Relaxed crystal structures

Fe2O3 (C2/c), relaxed in PBE:
{"group": "C2/c", "cell": {"a": 10.536, "b": 5.523, "c": 6.023, "beta": 98.64}, "sites": [["Fe", "8f", 0.3349, 0.3482, 0.1783], ["O", "8f", 0.2785, 0.4283, 0.8664], ["O", "4e", 0.5, 0.2831, 0.25]]}

FeO (P4/nmm), relaxed in PBE:
{"group": "P4/nmm", "origin": 2, "cell": {"a": 2.981, "c": 4.425}, "sites": [["Fe", "2c", 0.25, 0.25, 0.2162], ["O", "2c", 0.25, 0.25, 0.7251]]}

FeO(OH) (Pna21), relaxed in PBE:
{"group": "Pna2_1", "cell": {"a": 5.13, "b": 7.423, "c": 5.747}, "sites": [["Fe", "4a", 0.1145, 0.1048, 0], ["O", "4a", 0.0653, 0.0246, 0.2917], ["O", "4a", 0.482, 0.148, 0.9653], ["H", "4a", 0.6045, 0.0667, 0.8834]]}

Fe2O3·2H2O (C2), relaxed in PBE:
{"group": "C2", "cell": {"a": 10.374, "b": 5.582, "c": 5.759, "beta": 133.65}, "sites": [["Fe", "4c", 0.7044, 0, 0.1115], ["O", "2a", 0, 0.3862, 0], ["O", "4c", 0.1832, 0.7818, -0.0677], ["O", "4c", 0.8798, 0.0164, 0.596], ["H", "4c", 0.9147, 0.1659, 0.7253], ["H", "4c", 0.9921, 0.9164, 0.7238]]}
